Relaxed structures: Im-3m Mo(110) on I-42d CuAlS2(101)

9 cells of Mo(110) on 2 of CuAlS2(101), with [1-13] along [010]; the film is strained by +1.9% and −3.9% in the plane and +1.0% along its normal. The learned potential PET-MAD placed the film on the substrate, for up to three pairs of terminations. DFT then relaxed up to 6 Å on each side of the interface, with the rest of the substrate held and the rest of the film rigid, and the same atoms of each slab alone.

The interface (Al16Cu16Mo54S32), relaxed in r2SCAN+rVV10:
118
Lattice="5.2772 0 0 0 11.7037 0 0 0 44.8" pbc="T T F"
S 1.328 1.626 6.985
S 3.966 7.478 6.985
S 1.307 5.178 7.917
S 3.946 11.03 7.917
Al 2.225 3.203 8.143
Al 4.864 9.055 8.143
Al 0.011 0.973 8.623
Al 2.65 6.825 8.623
S 4.05 2.791 9.326
S 1.412 8.643 9.326
Cu 0.157 4.574 9.786
Cu 2.795 10.426 9.786
S 1.29 0.417 10.44
S 3.929 6.269 10.44
Cu 2.597 2.208 10.989
Cu 5.235 8.059 10.989
S 1.332 4.004 11.666
S 3.97 9.855 11.666
Al 2.639 5.755 12.214
Al 0 11.607 12.214
S 3.993 1.663 12.802
S 1.354 7.515 12.802
Al 0 3.424 13.391
Al 2.639 9.276 13.391
S 3.958 5.169 13.949
S 1.319 11.02 13.949
Cu 2.639 1.093 14.569
Cu 0 6.945 14.569
S 1.284 2.853 15.157
S 3.923 8.705 15.157
Cu 2.639 4.614 15.746
Cu 0 10.466 15.746
S 3.958 0.538 16.366
S 1.319 6.39 16.366
Al 0 2.283 16.924
Al 2.639 8.134 16.924
S 3.993 4.043 17.513
S 1.354 9.895 17.513
Al 0 5.803 18.101
Al 2.639 11.655 18.101
S 1.319 1.696 18.659
S 3.958 7.548 18.659
Cu 2.639 3.472 19.279
Cu 0 9.324 19.279
S 1.309 5.274 19.817
S 3.936 11.102 19.866
Cu 0.132 1.075 20.539
Cu 2.696 6.995 20.535
S 4.01 2.836 21.011
S 1.327 8.768 21.086
Al 5.223 4.671 21.513
Al 2.6 10.57 21.601
S 1.348 0.548 22.424
S 4.029 6.408 22.37
Al 2.697 2.325 22.789
S 1.563 4.218 22.93
Al 0.067 8.185 22.876
S 3.964 9.951 23.291
Cu 3.853 5.774 24.669
Cu 0.046 11.125 24.71
S 1.303 7.641 24.755
Cu 2.272 9.858 24.791
S 3.672 2.459 24.852
Cu 1.008 4.802 24.901
Mo 1.987 2.579 26.719
Mo 4.807 3.862 26.7
Mo 0.125 6.51 26.685
Mo 3.072 7.748 26.728
Mo 0.726 9.132 26.723
Mo 1.439 0.007 26.77
Mo 4.365 1.185 26.759
Mo 3.745 10.387 26.835
Mo 2.55 5.18 26.888
Mo 2.835 0.649 28.999
Mo 0.47 1.943 28.972
Mo 3.402 3.208 28.965
Mo 1.03 4.532 28.974
Mo 3.992 5.826 28.999
Mo 1.647 7.152 28.964
Mo 4.585 8.413 28.983
Mo 2.235 9.725 28.974
Mo 5.192 11.031 28.994
Mo 4.297 1.284 31.222
Mo 1.946 2.589 31.231
Mo 4.876 3.882 31.231
Mo 2.526 5.181 31.224
Mo 0.18 6.48 31.233
Mo 3.109 7.782 31.227
Mo 0.774 9.079 31.226
Mo 3.708 10.384 31.241
Mo 1.364 11.684 31.231
Mo 2.825 0.631 33.485
Mo 0.48 1.931 33.485
Mo 3.412 3.232 33.485
Mo 1.066 4.532 33.485
Mo 3.998 5.833 33.485
Mo 1.653 7.133 33.485
Mo 4.584 8.434 33.485
Mo 2.239 9.734 33.485
Mo 5.171 11.034 33.485
Mo 4.293 1.282 35.727
Mo 1.947 2.582 35.727
Mo 4.879 3.883 35.727
Mo 2.534 5.183 35.727
Mo 0.188 6.483 35.727
Mo 3.12 7.784 35.727
Mo 0.774 9.084 35.727
Mo 3.706 10.385 35.727
Mo 1.361 11.685 35.727
Mo 2.828 0.629 37.897
Mo 0.483 1.929 37.897
Mo 3.415 3.23 37.897
Mo 1.069 4.53 37.897
Mo 4.001 5.83 37.897
Mo 1.655 7.131 37.897
Mo 4.587 8.431 37.897
Mo 2.242 9.732 37.897
Mo 5.174 11.032 37.897

The strained slab of Im-3m Mo(110) alone (Mo54), relaxed in r2SCAN+rVV10:
54
Lattice="5.2772 0 0 0 11.7037 0 0 0 25.6" pbc="T T F"
Mo 1.364 0 7.236
Mo 4.298 1.3 7.238
Mo 1.951 2.603 7.238
Mo 4.884 3.904 7.238
Mo 2.538 5.204 7.238
Mo 0.195 6.504 7.237
Mo 3.126 7.803 7.237
Mo 0.78 9.106 7.237
Mo 3.709 10.406 7.237
Mo 2.811 0.643 9.399
Mo 0.466 1.943 9.398
Mo 3.398 3.244 9.398
Mo 1.052 4.544 9.399
Mo 3.983 5.844 9.4
Mo 1.638 7.145 9.399
Mo 4.569 8.445 9.398
Mo 2.225 9.746 9.398
Mo 5.157 11.045 9.4
Mo 4.282 1.295 11.653
Mo 1.937 2.595 11.653
Mo 4.869 3.896 11.654
Mo 2.522 5.197 11.654
Mo 0.177 6.496 11.653
Mo 3.109 7.798 11.654
Mo 0.763 9.098 11.654
Mo 3.696 10.398 11.653
Mo 1.35 11.699 11.654
Mo 2.817 0.646 13.919
Mo 0.471 1.946 13.919
Mo 3.403 3.247 13.919
Mo 1.057 4.547 13.919
Mo 3.989 5.848 13.919
Mo 1.644 7.148 13.919
Mo 4.575 8.448 13.919
Mo 2.23 9.749 13.919
Mo 5.162 11.049 13.919
Mo 4.284 1.297 16.16
Mo 1.939 2.597 16.16
Mo 4.87 3.897 16.16
Mo 2.525 5.198 16.16
Mo 0.18 6.498 16.16
Mo 3.111 7.799 16.16
Mo 0.766 9.099 16.16
Mo 3.698 10.399 16.16
Mo 1.352 11.7 16.16
Mo 2.82 0.644 18.33
Mo 0.474 1.944 18.33
Mo 3.406 3.244 18.33
Mo 1.06 4.545 18.33
Mo 3.992 5.845 18.33
Mo 1.647 7.146 18.33
Mo 4.579 8.446 18.33
Mo 2.233 9.747 18.33
Mo 5.165 11.047 18.33

The interface (Al16Cu16Mo54S32), relaxed in r2SCAN+rVV10:
118
Lattice="5.2772 0 0 0 11.7037 0 0 0 44.8" pbc="T T F"
S 3.625 3.98 7.11
S 0.986 9.832 7.11
Cu 5.18 2.683 7.719
Cu 2.542 8.535 7.719
Cu 4.951 5.254 8.348
Cu 2.312 11.106 8.348
S 1.429 1.525 8.649
S 4.068 7.377 8.649
Al 2.724 3.387 9.052
Al 0.085 9.239 9.052
S 1.389 5.112 9.766
S 4.028 10.964 9.766
Al 5.268 1.062 10.347
Al 2.629 6.914 10.347
S 3.947 2.801 10.905
S 1.308 8.653 10.905
Cu 5.276 4.571 11.509
Cu 2.637 10.423 11.509
S 1.284 0.474 12.104
S 3.923 6.326 12.104
Cu 2.639 2.234 12.692
Cu 0 8.086 12.692
S 1.319 4.01 13.312
S 3.958 9.862 13.312
Al 2.639 5.755 13.87
Al 0 11.607 13.87
S 3.993 1.663 14.459
S 1.354 7.515 14.459
Al 0 3.424 15.047
Al 2.639 9.276 15.047
S 3.958 5.169 15.605
S 1.319 11.02 15.605
Cu 2.639 1.093 16.225
Cu 0 6.945 16.225
S 1.284 2.853 16.814
S 3.923 8.705 16.814
Cu 2.639 4.614 17.403
Cu 0 10.466 17.403
S 3.958 0.538 18.022
S 1.319 6.39 18.022
Al 0 2.283 18.58
Al 2.639 8.134 18.58
S 3.993 4.043 19.169
S 1.354 9.895 19.169
Al 0.002 5.808 19.75
Al 2.646 11.659 19.753
S 3.948 7.543 20.317
S 1.292 1.65 20.353
Cu 2.582 3.446 20.889
Cu 5.176 9.383 20.873
S 1.315 5.253 21.49
S 3.896 11.153 21.56
Cu 2.646 7.01 22.136
Cu 0.181 1.064 22.356
S 4.064 2.897 22.561
S 1.254 8.748 22.597
Al 5.268 4.688 23.232
Al 2.466 10.51 23.208
S 3.974 6.421 23.895
S 1.437 0.509 24.296
Al 0.292 7.976 24.525
Al 3.865 2.111 24.643
S 1.417 3.876 24.782
S 4.056 10.148 24.753
Mo 5.081 0.1 26.355
Mo 3.819 6.521 26.509
Mo 2.142 10.374 26.5
Mo 0.21 2.708 26.598
Mo 3.123 3.94 26.609
Mo 2.536 1.261 26.663
Mo 0.844 5.344 26.657
Mo 1.572 7.821 26.744
Mo 4.475 9.027 26.78
Mo 1.14 0.678 28.803
Mo 4.09 1.96 28.817
Mo 1.759 3.286 28.831
Mo 4.697 4.59 28.838
Mo 0.599 9.834 28.835
Mo 3.506 11.085 28.784
Mo 2.368 5.872 28.859
Mo 0.014 7.172 28.91
Mo 2.959 8.487 28.886
Mo 4.991 0.042 31.083
Mo 2.643 1.328 31.063
Mo 0.297 2.629 31.078
Mo 3.233 3.925 31.084
Mo 0.891 5.222 31.088
Mo 3.82 6.529 31.108
Mo 1.474 7.841 31.099
Mo 4.404 9.154 31.083
Mo 2.059 10.448 31.087
Mo 1.184 0.686 33.34
Mo 4.115 1.986 33.34
Mo 1.77 3.287 33.34
Mo 4.702 4.587 33.34
Mo 2.356 5.888 33.34
Mo 0.011 7.188 33.34
Mo 2.943 8.488 33.34
Mo 0.597 9.789 33.34
Mo 3.529 11.089 33.34
Mo 4.997 0.036 35.582
Mo 2.651 1.337 35.582
Mo 0.306 2.637 35.582
Mo 3.238 3.937 35.582
Mo 0.892 5.238 35.582
Mo 3.824 6.538 35.582
Mo 1.478 7.839 35.582
Mo 4.41 9.139 35.582
Mo 2.065 10.439 35.582
Mo 1.187 0.684 37.752
Mo 4.119 1.984 37.752
Mo 1.773 3.284 37.752
Mo 4.705 4.585 37.752
Mo 2.359 5.885 37.752
Mo 0.014 7.186 37.752
Mo 2.946 8.486 37.752
Mo 0.6 9.787 37.752
Mo 3.532 11.087 37.752
